Relaxed point defects in NbS3 (P-1)

Each is one defect in a periodic cell, named by the atoms that it adds and removes. Nearby atoms may have rearranged, and its site needn't be the most stable one. Unless it was free, the lattice is the bulk crystal's, which may come from another functional.

One S vacancy (Nb16S47), loosely relaxed in r2SCAN+rVV10:
63
Lattice="-1.1456 6.7321 9.1206 -1.1428 -6.777 9.1034 9.9891 6.7524 0.0023" pbc="T T T"
S 9.625 5.883 1.487
S 4.576 2.544 1.686
Nb 0.679 0.617 3.19
Nb 5.651 4.372 3.191
S 3.138 0.807 3.938
S 8.172 7.527 3.984
S 3.138 4.244 4.115
S 8.149 4.265 4.131
S 5.65 2.465 4.944
S 0.674 2.451 5.006
S 5.653 5.961 5.122
S 0.655 -0.838 5.165
Nb 3.154 2.361 5.904
Nb 8.147 2.362 5.888
Nb 8.157 9.11 5.918
Nb 3.159 -0.676 5.952
Nb 3.155 6.085 5.979
Nb 8.151 6.072 5.978
S -0.831 -2.568 7.419
S 2.177 -2.551 7.431
S -0.825 4.201 7.438
S 4.174 4.194 7.414
S 7.154 4.192 7.441
S 2.167 4.201 7.45
S 7.157 10.958 7.454
S 4.202 0.864 7.627
S 4.203 7.634 7.64
S -0.801 0.862 7.658
S 2.197 0.866 7.707
S 7.185 0.887 7.71
S 2.198 7.639 7.714
S 7.182 7.619 7.717
S 0.484 -1.01 10.519
S 5.489 -0.922 10.488
S 5.484 5.843 10.495
S 0.492 5.894 10.522
S 3.483 -0.908 10.56
S 3.478 5.822 10.573
S 8.472 5.781 10.615
S 5.442 9.27 10.741
S -0.858 -4.248 10.843
S 0.529 2.506 10.755
S 3.605 2.52 10.761
S 5.622 2.515 10.809
S 8.511 9.264 10.783
Nb -0.47 0.628 12.248
Nb 4.54 0.631 12.23
Nb 4.502 7.389 12.23
Nb -0.467 4.336 12.329
Nb 4.544 4.35 12.313
Nb -0.466 -2.392 12.383
S 2.023 0.747 13.075
S 7.003 7.502 13.08
S 2.025 4.245 13.246
S 7.03 4.242 13.271
S -0.48 2.44 14.069
S 4.525 2.441 14.064
S 4.51 5.952 14.231
S -0.488 -0.767 14.281
Nb 2.019 2.34 15.001
Nb 7.009 6.071 15.094
S 3.037 4.171 16.52
S -1.947 0.869 16.758

One S vacancy (Nb16S47, charge +2), loosely relaxed in r2SCAN+rVV10:
63
Lattice="-1.1456 6.7321 9.1206 -1.1428 -6.777 9.1034 9.9891 6.7524 0.0023" pbc="T T T"
S 9.617 5.867 1.477
S 4.632 2.532 1.691
Nb 0.666 0.658 3.145
Nb 5.627 4.367 3.192
S 3.151 0.773 4.007
S 8.142 4.22 4.038
S 8.172 7.52 4.012
S 3.153 4.273 4.163
S 0.634 2.473 4.987
S 5.663 2.484 4.976
S 5.69 5.928 5.131
S 0.643 -0.777 5.165
Nb 8.165 9.289 5.809
Nb 3.149 2.369 5.928
Nb 8.175 2.481 5.87
Nb 8.187 5.865 5.917
Nb 3.158 -0.672 6.004
Nb 3.202 6.084 6.005
S 4.192 4.189 7.439
S 2.188 -2.567 7.466
S -0.794 -2.521 7.511
S -0.801 4.09 7.499
S 2.189 4.217 7.479
S 7.177 4.181 7.515
S 7.736 7.607 7.483
S 7.17 10.918 7.518
S 7.171 0.853 7.553
S 4.326 7.637 7.626
S 2.07 0.879 7.652
S 4.079 0.889 7.74
S 2.313 7.634 7.772
S 0.499 -0.886 10.52
S 5.478 -0.918 10.508
S 0.491 5.834 10.533
S 5.466 5.858 10.522
S 3.472 -0.901 10.568
S 3.46 5.868 10.58
S 8.479 5.859 10.574
S 0.525 -4.24 10.781
S 0.532 2.51 10.811
S 3.5 2.515 10.798
S 5.504 2.518 10.769
S 8.507 2.511 10.781
S 5.49 9.253 10.776
S 8.514 9.267 10.781
Nb 4.517 0.632 12.248
Nb -0.464 -2.389 12.299
Nb -0.482 0.64 12.269
Nb -0.469 4.34 12.329
Nb 4.482 4.365 12.303
Nb 4.497 7.393 12.274
S 2.025 0.75 13.114
S 7 4.288 13.143
S 7.009 7.51 13.154
S 2.008 4.252 13.281
S -0.479 2.463 14.105
S 4.545 2.47 14.064
S -0.472 -0.84 14.257
S 4.525 5.918 14.261
Nb 2.055 2.342 15.039
Nb 7.036 5.903 15.087
S 3.045 4.183 16.559
S -1.943 0.833 16.675

One S vacancy (Nb16S47, charge +1, atomic moments summing to 0.9 μB), relaxed in r2SCAN+rVV10:
63
Lattice="-1.1456 6.7321 9.1206 -1.1428 -6.777 9.1034 9.9891 6.7524 0.0023" pbc="T T T"
S 9.608 5.868 1.48
S 4.631 2.539 1.699
Nb 0.654 0.656 3.159
Nb 5.642 4.368 3.21
S 3.15 0.77 3.997
S 8.152 7.516 4.041
S 8.154 4.216 4.051
S 3.162 4.277 4.16
S 0.651 2.495 4.967
S 5.656 2.47 4.972
S 0.643 -0.81 5.157
S 5.679 5.941 5.161
Nb 8.152 9.339 5.81
Nb 3.135 2.365 5.915
Nb 8.151 2.429 5.863
Nb 3.142 -0.67 5.993
Nb 8.155 5.852 5.966
Nb 3.184 6.085 6.002
S 4.174 4.188 7.434
S -0.812 -2.602 7.497
S 2.168 -2.559 7.456
S -0.816 4.167 7.501
S 2.17 4.21 7.468
S 7.155 4.157 7.531
S 8.139 7.608 7.5
S 7.153 10.922 7.52
S 7.178 0.847 7.61
S 2.055 0.878 7.644
S 4.316 7.636 7.606
S 4.066 0.888 7.725
S 2.311 7.638 7.788
S 0.502 -0.886 10.5
S 5.483 -0.909 10.526
S 0.481 5.857 10.529
S 5.461 5.851 10.506
S 3.477 -0.908 10.585
S 3.455 5.857 10.578
S 8.485 5.856 10.56
S 0.517 -4.247 10.78
S 0.529 2.513 10.789
S 3.499 2.513 10.809
S 5.504 2.509 10.787
S 8.499 2.513 10.792
S 5.49 9.262 10.773
S 8.513 9.269 10.781
Nb -0.457 -2.385 12.295
Nb -0.479 0.637 12.254
Nb 4.512 0.631 12.269
Nb -0.468 4.348 12.322
Nb 4.488 4.367 12.308
Nb 4.499 7.387 12.262
S 2.017 0.749 13.111
S 7.009 4.298 13.135
S 7.007 7.5 13.126
S 2.007 4.253 13.274
S -0.484 2.452 14.084
S 4.521 2.473 14.075
S -0.478 -0.828 14.246
S 4.515 5.928 14.257
Nb 2.035 2.342 15.031
Nb 7.014 5.937 15.081
S 3.027 4.181 16.554
S -1.941 0.833 16.669

One S vacancy (Nb16S47, charge +4), relaxed in r2SCAN+rVV10:
63
Lattice="-1.1456 6.7321 9.1206 -1.1428 -6.777 9.1034 9.9891 6.7524 0.0023" pbc="T T T"
S 4.632 2.518 1.462
S 9.652 5.897 1.697
Nb 0.671 1.012 3.185
Nb 5.662 4.042 3.166
S 3.172 0.895 4.06
S 8.163 4.141 4.06
S 3.13 4.182 4.081
S 8.162 7.65 4.069
S 0.676 -0.859 4.97
S 5.689 5.894 4.961
S 0.68 2.55 5.139
S 5.676 2.516 5.123
Nb 3.16 -0.861 5.881
Nb 3.246 5.892 5.86
Nb 8.183 5.889 5.885
Nb 3.181 2.5 5.987
Nb 8.174 2.537 5.988
Nb 8.173 9.255 5.996
S -0.773 4.283 7.448
S 4.212 0.776 7.514
S 4.191 4.205 7.549
S 2.169 4.272 7.486
S 2.165 7.511 7.489
S -0.801 -2.529 7.553
S 2.199 -2.535 7.585
S -0.802 0.805 7.55
S 2.197 0.812 7.586
S 7.195 0.829 7.581
S 7.171 4.251 7.554
S 7.171 7.532 7.552
S 4.188 7.577 7.552
S 7.197 10.954 7.6
S 0.505 -4.234 10.544
S 0.502 2.481 10.549
S 5.498 2.494 10.525
S 5.497 9.26 10.53
S 3.488 2.507 10.576
S 8.484 2.52 10.597
S 8.481 9.235 10.604
S 0.528 -0.877 10.775
S 3.512 -0.878 10.775
S 5.519 -0.88 10.754
S 0.523 5.875 10.799
S 3.513 5.878 10.778
S 5.52 5.877 10.767
S 8.505 5.878 10.792
Nb -0.473 -2.695 12.275
Nb -0.474 0.942 12.279
Nb 4.519 0.971 12.273
Nb -0.473 4.002 12.304
Nb 4.525 4.023 12.278
Nb 4.524 7.728 12.281
S 1.987 0.834 13.188
S 2.028 4.122 13.177
S 7.059 4.16 13.19
S 7.058 7.588 13.194
S 4.504 5.873 14.074
S 4.531 2.494 14.234
S -0.465 2.463 14.254
Nb 6.948 5.872 14.968
Nb 2.034 2.513 15.099
S -1.92 0.729 16.558
S 3.068 4.23 16.631

One S vacancy (Nb16S47, charge +3, atomic moments summing to 0.8 μB), relaxed in r2SCAN+rVV10:
63
Lattice="-1.1456 6.7321 9.1206 -1.1428 -6.777 9.1034 9.9891 6.7524 0.0023" pbc="T T T"
S 4.631 2.515 1.462
S 9.651 5.9 1.694
Nb 0.672 1.018 3.183
Nb 5.658 4.04 3.169
S 3.17 0.897 4.057
S 8.165 4.139 4.054
S 3.134 4.184 4.087
S 8.165 7.653 4.064
S 0.676 -0.859 4.961
S 5.712 5.893 4.954
S 5.677 2.515 5.122
S 0.68 2.555 5.139
Nb 3.149 -0.864 5.88
Nb 3.3 5.889 5.887
Nb 8.193 5.889 5.884
Nb 3.187 2.485 5.987
Nb 8.169 2.552 5.987
Nb 8.169 9.241 5.996
S -0.786 4.29 7.425
S -0.79 0.807 7.548
S 4.211 0.761 7.512
S 2.183 4.278 7.458
S 2.18 7.505 7.459
S -0.791 -2.531 7.553
S 2.188 -2.537 7.589
S 2.187 0.813 7.584
S 7.172 0.871 7.601
S 4.222 4.166 7.564
S 7.171 4.265 7.553
S 7.172 7.516 7.552
S 4.219 7.616 7.56
S 7.175 10.911 7.62
S 0.505 -4.233 10.537
S 0.5 2.48 10.546
S 5.496 2.489 10.524
S 5.495 9.265 10.529
S 3.487 2.509 10.576
S 8.483 2.524 10.593
S 8.479 9.231 10.604
S 0.527 -0.878 10.771
S 3.507 -0.877 10.784
S 5.515 -0.879 10.755
S 0.522 5.877 10.797
S 3.515 5.877 10.775
S 5.523 5.876 10.769
S 8.501 5.877 10.803
Nb -0.47 -2.698 12.273
Nb -0.47 0.939 12.278
Nb 4.516 0.974 12.279
Nb -0.476 4.001 12.299
Nb 4.529 4.02 12.28
Nb 4.528 7.729 12.283
S 1.99 0.832 13.2
S 2.024 4.119 13.167
S 7.059 4.164 13.201
S 7.057 7.582 13.206
S 4.478 5.873 14.065
S 4.532 2.497 14.234
S -0.464 2.459 14.252
Nb 6.884 5.871 15.002
Nb 2.042 2.533 15.099
S -1.932 0.723 16.532
S 3.065 4.247 16.638

One S vacancy (Nb16S47, charge +2), relaxed in HSE06:
63
Lattice="-1.1456 6.7321 9.1206 -1.1428 -6.777 9.1034 9.9891 6.7524 0.0023" pbc="T T T"
S 9.65 5.914 1.528
S 4.613 2.537 1.75
Nb 0.69 0.63 3.233
Nb 5.638 4.382 3.198
S 3.148 0.818 3.959
S 3.15 4.249 4.124
S 8.156 4.268 4.058
S 8.169 7.526 4.065
S 5.666 2.488 4.939
S 0.673 2.484 5.002
S 5.663 5.929 5.128
S 0.636 -0.869 5.163
Nb 8.15 2.51 5.835
Nb 3.154 -0.667 5.938
Nb 3.159 2.364 5.901
Nb 8.157 9.266 5.858
Nb 8.149 5.885 5.964
Nb 3.151 6.081 5.972
S 2.183 -2.545 7.378
S 2.176 4.199 7.415
S 4.164 4.2 7.381
S -0.834 -2.596 7.485
S -0.825 0.854 7.482
S 7.161 0.872 7.499
S -0.83 4.18 7.491
S 7.153 4.159 7.498
S 7.162 7.609 7.503
S 7.154 10.93 7.504
S 4.177 0.864 7.612
S 4.175 7.634 7.622
S 2.188 0.87 7.664
S 2.184 7.64 7.664
S 0.506 -0.96 10.564
S 3.511 -0.891 10.585
S 5.502 -0.908 10.553
S 3.504 5.846 10.595
S 0.504 5.921 10.578
S 5.496 5.851 10.556
S 8.507 5.799 10.651
S 0.536 2.507 10.827
S 3.588 2.511 10.82
S 5.458 9.264 10.798
S 8.534 9.256 10.823
S -0.947 -4.25 10.91
S 5.586 2.506 10.856
Nb -0.461 0.628 12.283
Nb 4.536 0.629 12.269
Nb -0.441 4.353 12.328
Nb 4.514 4.359 12.314
Nb 4.513 7.386 12.268
Nb -0.416 -2.382 12.382
S 2.027 0.742 13.098
S 7.032 4.24 13.187
S 7.012 7.499 13.157
S 2.025 4.254 13.257
S -0.491 2.465 14.06
S 4.533 2.466 14.055
S 4.521 5.919 14.233
S -0.506 -0.804 14.276
Nb 2.017 2.339 14.991
Nb 7.004 5.893 15.075
S 3.025 4.177 16.467
S -1.975 0.848 16.594

One S vacancy (Nb16S47, charge +1, atomic moments summing to 0.9 μB), loosely relaxed in HSE06:
63
Lattice="-1.1456 6.7321 9.1206 -1.1428 -6.777 9.1034 9.9891 6.7524 0.0023" pbc="T T T"
S 9.645 5.88 1.516
S 4.608 2.556 1.696
Nb 0.687 0.613 3.199
Nb 5.662 4.311 3.235
S 3.154 0.828 3.933
S 8.167 7.537 3.987
S 3.149 4.232 4.122
S 8.15 4.258 4.146
S 0.678 2.445 4.993
S 5.655 2.464 4.982
S 5.652 5.966 5.092
S 0.646 -0.834 5.15
Nb 3.152 -0.668 5.911
Nb 3.146 2.354 5.89
Nb 8.161 2.356 5.88
Nb 3.148 6.082 5.942
Nb 8.169 9.104 5.905
Nb 8.15 6.077 5.957
S -0.842 -2.563 7.373
S 2.176 -2.548 7.356
S -0.836 4.204 7.382
S 2.167 4.199 7.388
S 4.159 4.201 7.368
S 7.159 4.194 7.391
S 4.181 0.85 7.59
S -0.818 0.857 7.629
S 4.182 7.618 7.6
S 2.191 0.852 7.651
S 7.18 0.883 7.659
S 2.19 7.621 7.655
S 7.18 7.618 7.668
S 0.488 -0.998 10.555
S 5.503 -0.916 10.608
S 5.497 5.841 10.618
S 8.492 5.777 10.646
S 0.496 5.878 10.562
S 3.506 -0.909 10.656
S 3.499 5.829 10.674
S 5.461 9.284 10.743
S 0.527 2.508 10.811
S 3.602 2.528 10.754
S 5.608 2.523 10.818
S 8.527 9.263 10.827
S -0.917 -4.247 10.894
Nb -0.466 0.623 12.257
Nb 4.54 0.705 12.252
Nb -0.466 4.339 12.343
Nb 4.512 7.47 12.251
Nb -0.459 -2.388 12.396
Nb 4.543 4.28 12.355
S 2.03 0.757 13.071
S 7.004 7.516 13.085
S 2.031 4.232 13.252
S 7.022 4.235 13.283
S -0.482 2.432 14.058
S 4.524 2.437 14.099
S 4.509 5.954 14.195
S -0.498 -0.765 14.265
Nb 2.006 2.329 14.984
Nb 7.006 6.074 15.07
S 3.022 4.179 16.459
S 6.02 4.181 16.504
S -1.967 0.858 16.732

One S vacancy (Nb16S47), relaxed in HSE06:
63
Lattice="-1.1456 6.7321 9.1206 -1.1428 -6.777 9.1034 9.9891 6.7524 0.0023" pbc="T T T"
S 9.637 5.876 1.525
S 4.606 2.546 1.744
Nb 0.677 0.603 3.209
Nb 5.655 4.381 3.216
S 3.145 0.803 3.938
S 8.171 7.525 3.983
S 3.14 4.251 4.125
S 8.152 4.27 4.148
S 5.65 2.46 4.934
S 0.673 2.444 4.993
S 5.653 5.968 5.12
S 0.651 -0.837 5.167
Nb 3.157 -0.665 5.925
Nb 3.154 2.356 5.878
Nb 8.147 2.356 5.871
Nb 8.159 9.104 5.896
Nb 3.153 6.086 5.954
Nb 8.15 6.08 5.962
S -0.844 -2.566 7.369
S 2.184 -2.55 7.366
S -0.836 4.199 7.385
S 2.172 4.199 7.392
S 4.163 4.193 7.36
S 7.156 4.192 7.388
S -0.814 0.866 7.623
S 4.189 0.867 7.588
S 4.192 7.631 7.598
S 2.2 0.869 7.658
S 7.186 0.888 7.669
S 2.202 7.637 7.663
S 7.185 7.623 7.674
S 5.487 -0.924 10.534
S 5.482 5.84 10.539
S 0.481 -1.001 10.568
S 3.496 -0.907 10.596
S 3.492 5.819 10.607
S 0.488 5.879 10.57
S 8.485 5.782 10.653
S 0.521 2.507 10.814
S 3.598 2.521 10.811
S 5.455 9.273 10.803
S 8.52 9.264 10.84
S -0.827 -4.247 10.885
S 5.597 2.517 10.863
Nb 4.537 0.627 12.248
Nb 4.506 7.382 12.249
Nb -0.47 0.623 12.269
Nb 4.54 4.356 12.334
Nb -0.471 -2.378 12.407
Nb -0.468 4.34 12.354
S 2.024 0.743 13.076
S 7.007 7.499 13.088
S 2.026 4.247 13.255
S 7.027 4.247 13.28
S -0.483 2.434 14.063
S 4.525 2.435 14.052
S 4.511 5.956 14.229
S -0.492 -0.76 14.283
Nb 2.02 2.332 14.976
Nb 7.007 6.076 15.079
S 3.029 4.173 16.456
S 6.019 4.177 16.501
S -1.962 0.869 16.725
